Relaxed structures: Ima2 Ca2Ga2O5(010) on C2/c Nb2O5(100)

1 cell of Ca2Ga2O5(010) on 3 of Nb2O5(100), with [001] along [001]; the film is strained by +3.7% and +0.2% in the plane and −1.0% along its normal. The learned potential PET-MAD placed the film on the substrate, for up to three pairs of terminations. DFT then relaxed up to 6 Å on each side of the interface, with the rest of the substrate held and the rest of the film rigid, and the same atoms of each slab alone.

The interface (28 Ca, 28 Ga, 36 Nb and 160 O atoms), relaxed in r2SCAN+rVV10:
252
Lattice="0 5.5447 0 -14.6041 0 0 0 0 51.2" pbc="T T F"
O -9.876 2.349 6.887
O -5.008 2.349 6.887
O -0.14 2.349 6.887
O -14.463 5.122 6.89
O -9.595 5.122 6.89
O -4.726 5.122 6.89
Nb -10.822 0.767 7.688
Nb -5.954 0.767 7.688
Nb -1.086 0.767 7.688
O -12.273 2.125 7.672
O -7.405 2.125 7.672
O -2.537 2.125 7.672
Nb -13.527 3.539 7.687
Nb -8.659 3.539 7.687
Nb -3.791 3.539 7.687
O -12.067 4.896 7.67
O -7.199 4.896 7.67
O -2.331 4.896 7.67
O -10.251 0.87 9.479
O -5.383 0.87 9.479
O -0.515 0.87 9.479
O -14.091 3.641 9.479
O -9.223 3.641 9.479
O -4.355 3.641 9.479
O -12.452 0.005 10.815
O -7.584 0.005 10.815
O -2.716 0.005 10.815
O -11.89 2.777 10.815
O -7.022 2.777 10.815
O -2.154 2.777 10.815
Nb -10.919 1.32 11.216
Nb -6.051 1.32 11.216
Nb -1.183 1.32 11.216
Nb -13.42 4.093 11.217
Nb -8.552 4.093 11.217
Nb -3.684 4.093 11.217
O -14.252 2.2 12.022
O -9.384 2.2 12.022
O -4.516 2.2 12.022
O -10.088 4.972 12.022
O -5.22 4.972 12.022
O -0.352 4.972 12.022
O -11.818 1.142 13.114
O -6.95 1.142 13.114
O -2.082 1.142 13.114
O -12.522 3.915 13.114
O -7.654 3.915 13.114
O -2.786 3.915 13.114
Nb -13.345 2.033 13.929
Nb -8.477 2.033 13.929
Nb -3.609 2.033 13.929
Nb -10.995 4.805 13.929
Nb -6.127 4.805 13.929
Nb -1.259 4.805 13.929
O -14.328 0.571 14.312
O -9.46 0.571 14.312
O -4.592 0.571 14.312
O -10.012 3.344 14.312
O -5.144 3.344 14.312
O -0.276 3.344 14.312
O -12.656 2.5 15.651
O -7.788 2.5 15.651
O -2.92 2.5 15.651
O -11.684 5.272 15.651
O -6.816 5.272 15.651
O -1.948 5.272 15.651
O -10.012 1.657 16.991
O -5.144 1.657 16.991
O -0.276 1.657 16.991
O -14.328 4.429 16.991
O -9.46 4.429 16.991
O -4.592 4.429 16.991
Nb -10.995 0.195 17.373
Nb -6.127 0.195 17.373
Nb -1.259 0.195 17.373
Nb -13.345 2.967 17.373
Nb -8.477 2.967 17.373
Nb -3.609 2.967 17.373
O -12.522 1.086 18.188
O -7.654 1.086 18.188
O -2.786 1.086 18.188
O -11.818 3.858 18.188
O -6.95 3.858 18.188
O -2.082 3.858 18.188
O -10.075 0.029 19.301
O -5.209 0.027 19.272
O -0.366 0.043 19.31
O -14.236 2.794 19.317
O -9.355 2.795 19.272
O -4.513 2.818 19.281
Nb -3.629 0.925 20.035
Nb -8.569 0.946 20.097
Nb -10.93 3.671 20.077
Nb -6.051 3.709 20.052
Nb -13.424 0.929 20.167
Nb -1.129 3.721 20.17
O -11.851 2.155 20.446
O -6.98 2.23 20.42
O -12.492 4.968 20.449
O -2.147 2.22 20.497
O -7.55 5.041 20.527
O -2.736 4.985 20.495
O -4.435 1.284 21.767
O -9.075 1.585 21.835
O -10.418 4.071 21.79
O -5.39 3.927 21.898
O -0.532 4.187 21.855
O -13.86 1.37 21.993
O -2.631 3.089 23.108
O -6.576 0.37 23.443
O -8.891 4.991 23.391
Nb -8.265 1.155 23.529
Nb -3.698 1.38 23.454
O -1.993 0.545 23.575
Nb -5.801 4.152 23.663
Nb -1.359 4.243 23.739
Nb -10.739 4.382 23.697
O -11.678 0.361 23.752
Nb -13.392 1.571 23.844
O -11.97 2.946 23.868
O -7.244 2.966 24.058
O -4.337 5.271 24.238
O -0.156 2.777 24.29
O -14.15 5.418 24.488
O -4.691 2.577 24.569
O -9.179 1.354 25.199
O -9.958 4.143 25.463
O -2.059 4.076 25.56
O -13.088 1.722 25.981
O -7.273 5.054 26.236
Ga -13.407 5.484 26.288
Ca -7.927 2.824 26.424
Ga -9.128 5.422 26.567
Ca -11.179 2.67 26.735
Ca -3.883 2.938 26.735
Ca -0.415 2.767 26.795
O -4.18 5.262 26.899
Ga -2.248 5.353 26.953
Ga -5.883 0.162 27.207
O -12.117 4.658 27.179
O -0.329 5.199 27.225
O -5.983 2.029 27.386
O -2.296 1.538 27.679
O -9.367 1.174 27.883
O -9.275 3.977 28.054
O -2.412 4.119 28.38
O -6.009 4.734 28.866
O -11.541 2.288 29.025
O -0.13 2.417 29.074
Ga -5.957 2.849 29.1
Ca -11.124 5.349 29.112
Ga -9.537 2.55 29.4
Ga -2.127 2.572 29.43
Ca -0.593 5.319 29.447
Ca -8.054 5.412 29.616
Ca -3.897 5.459 29.578
O -7.527 2.298 29.828
O -4.319 2.345 29.759
Ga -13.107 2.785 29.814
O -13.119 4.651 30.152
O -2.056 1.098 30.724
O -9.743 1.128 30.798
O -9.732 3.909 30.776
O -1.982 3.839 30.909
O -13.173 1.898 31.493
Ga -13.167 0.01 31.796
O -7.461 5.128 31.792
O -4.27 5.11 31.797
Ca -7.956 2.602 32.049
Ca -3.779 2.584 32.048
Ga -9.518 5.291 32.18
Ga -2.217 5.29 32.182
Ca -11.081 2.587 32.313
Ca -0.654 2.603 32.312
Ga -5.865 0.01 32.566
O -11.573 5.108 32.563
O -0.158 5.126 32.569
O -5.871 1.898 32.869
O -9.319 1.133 33.538
O -2.426 1.139 33.534
O -9.317 3.905 33.579
O -2.426 3.911 33.582
O -5.871 4.671 34.249
O -0.159 2.356 34.548
O -11.572 2.338 34.553
Ga -5.865 2.783 34.552
Ca -11.081 5.356 34.804
Ca -0.653 5.375 34.806
Ga -9.52 2.517 34.938
Ga -2.216 2.518 34.937
Ca -7.956 5.375 35.069
Ca -3.779 5.359 35.069
O -4.271 2.335 35.319
O -7.46 2.354 35.325
Ga -13.167 2.782 35.323
O -13.173 4.67 35.625
O -9.728 1.139 36.338
O -2.015 1.132 36.335
O -9.728 3.911 36.291
O -2.017 3.905 36.294
O -13.173 1.898 37.006
Ga -13.167 0.01 37.308
O -7.461 5.128 37.304
O -4.27 5.11 37.309
Ca -7.956 2.602 37.562
Ca -3.779 2.584 37.561
Ga -9.518 5.291 37.693
Ga -2.217 5.29 37.694
Ca -11.081 2.587 37.825
Ca -0.654 2.603 37.825
Ga -5.865 0.01 38.079
O -11.573 5.108 38.076
O -0.158 5.126 38.081
O -5.871 1.898 38.382
O -2.426 1.139 39.047
O -9.319 1.133 39.05
O -9.317 3.905 39.091
O -2.426 3.911 39.094
O -5.871 4.674 39.755
O -11.584 2.261 40.074
O -0.156 2.265 40.072
Ga -5.869 2.791 40.062
Ca -11.123 5.413 40.289
Ca -0.618 5.419 40.293
Ga -9.498 2.528 40.453
Ga -2.242 2.53 40.451
Ca -7.971 5.369 40.58
Ca -3.769 5.37 40.581
O -7.479 2.347 40.81
O -4.258 2.348 40.81
Ga -13.172 2.8 40.83
O -13.173 4.689 41.082
O -9.844 3.963 41.626
O -1.895 3.96 41.627
O -9.628 1.212 42.135
O -2.115 1.208 42.132
O -13.173 2.004 42.544
O -7.395 5.017 42.738
O -4.349 5.012 42.738
Ga -13.171 0.092 42.775
Ca -7.806 2.779 43.126
Ca -3.933 2.778 43.125
Ga -9.692 5.135 43.143
Ga -2.043 5.132 43.143
Ga -5.871 0.232 43.251
Ca -11.075 2.669 43.364
Ca -0.664 2.665 43.363
O -11.586 5.247 43.526
O -0.153 5.253 43.526
O -5.869 1.898 43.826
O -9.406 3.772 44.313
O -2.331 3.771 44.314

The strained slab of Ima2 Ca2Ga2O5(010) alone (28 Ca, 28 Ga and 70 O atoms), relaxed in r2SCAN+rVV10:
126
Lattice="0 5.5447 0 -14.6041 0 0 0 0 32" pbc="T T F"
O -2.054 3.831 6.628
O -9.509 3.641 6.687
O -13.141 1.875 7.123
O -7.539 0.055 7.414
O -4.334 5.125 7.402
Ca -3.761 2.721 7.516
Ga -13.084 0.205 7.678
Ca -7.974 2.402 7.651
Ca -11.206 2.725 7.819
Ca -0.477 2.77 7.81
Ga -9.341 5.058 7.824
Ga -2.434 5.161 7.779
Ga -5.885 0.101 8.137
O -11.501 5.028 8.108
O -14.546 4.95 8.255
O -5.784 2.015 8.395
O -2.304 1.253 8.663
O -9.473 1.173 8.932
O -2.503 4.033 9.348
O -9.15 3.963 9.367
O -5.888 4.708 9.819
O -0.198 2.347 10.136
O -11.581 2.424 10.124
Ga -5.847 2.822 10.094
Ca -0.651 5.387 10.34
Ca -11.047 5.318 10.36
Ga -9.561 2.514 10.5
Ga -2.189 2.58 10.512
Ca -7.91 5.445 10.661
Ca -3.843 5.447 10.659
O -7.41 2.254 10.866
O -4.25 2.307 10.852
Ga -13.193 2.803 10.887
O -13.177 4.686 11.186
O -9.721 1.105 11.841
O -2.05 1.107 11.805
O -9.728 3.86 11.927
O -1.993 3.876 11.938
O -13.175 1.897 12.559
Ga -13.169 0.009 12.861
O -7.462 5.127 12.857
O -4.272 5.109 12.862
Ca -7.957 2.601 13.115
Ca -3.781 2.583 13.114
Ga -9.519 5.29 13.246
Ga -2.219 5.289 13.247
Ca -11.083 2.586 13.378
Ca -0.656 2.602 13.378
Ga -5.867 0.009 13.632
O -11.574 5.107 13.629
O -0.16 5.125 13.634
O -5.873 1.897 13.934
O -9.321 1.132 14.603
O -2.428 1.138 14.6
O -9.319 3.904 14.644
O -2.428 3.91 14.647
O -5.873 4.67 15.315
O -11.574 2.337 15.619
O -0.16 2.355 15.613
Ga -5.867 2.782 15.617
Ca -11.083 5.355 15.87
Ca -0.655 5.374 15.871
Ga -9.521 2.517 16.003
Ga -2.217 2.517 16.002
Ca -7.958 5.374 16.134
Ca -3.781 5.358 16.135
O -4.272 2.334 16.385
O -7.462 2.353 16.39
Ga -13.168 2.781 16.388
O -13.175 4.669 16.691
O -9.73 1.138 17.404
O -2.016 1.131 17.4
O -9.73 3.91 17.356
O -2.019 3.904 17.359
O -13.175 1.897 18.071
Ga -13.169 0.009 18.374
O -7.462 5.127 18.37
O -4.272 5.109 18.375
Ca -7.957 2.601 18.627
Ca -3.781 2.583 18.626
Ga -9.519 5.29 18.758
Ga -2.219 5.289 18.76
Ca -11.083 2.586 18.891
Ca -0.656 2.602 18.89
Ga -5.867 0.009 19.144
O -11.574 5.107 19.141
O -0.16 5.125 19.146
O -5.873 1.897 19.447
O -9.321 1.132 20.116
O -2.428 1.138 20.112
O -9.319 3.904 20.157
O -2.428 3.91 20.16
O -5.873 4.673 20.821
O -11.585 2.261 21.139
O -0.158 2.264 21.137
Ga -5.871 2.79 21.128
Ca -11.124 5.412 21.355
Ca -0.62 5.418 21.358
Ga -9.5 2.527 21.519
Ga -2.244 2.53 21.517
Ca -7.973 5.368 21.645
Ca -3.771 5.369 21.646
O -7.481 2.346 21.876
O -4.26 2.347 21.875
Ga -13.174 2.8 21.896
O -13.175 4.688 22.147
O -9.845 3.962 22.691
O -1.897 3.959 22.692
O -9.629 1.211 23.201
O -2.117 1.207 23.198
O -13.174 2.003 23.609
Ga -13.172 0.091 23.84
O -7.397 5.016 23.803
O -4.351 5.011 23.803
Ca -7.807 2.778 24.191
Ca -3.934 2.777 24.19
Ga -9.694 5.134 24.208
Ga -2.045 5.131 24.208
Ga -5.873 0.231 24.317
Ca -11.077 2.668 24.429
Ca -0.665 2.664 24.428
O -11.588 5.246 24.591
O -0.155 5.252 24.591
O -5.871 1.897 24.892
O -9.408 3.772 25.378
O -2.333 3.77 25.379
